Relaxed crystal structures

NiRuS4 (P21/c), relaxed in r2SCAN:
{"group": "P2_1/c", "cell": {"a": 5.663, "b": 5.66, "c": 5.662, "beta": 89.88}, "sites": [["Ni", "2a", 0, 0, 0], ["Ru", "2d", 0.5, 0, 0.5], ["S", "4e", 0.1103, 0.1055, 0.604], ["S", "4e", 0.396, 0.6114, 0.6122]]}
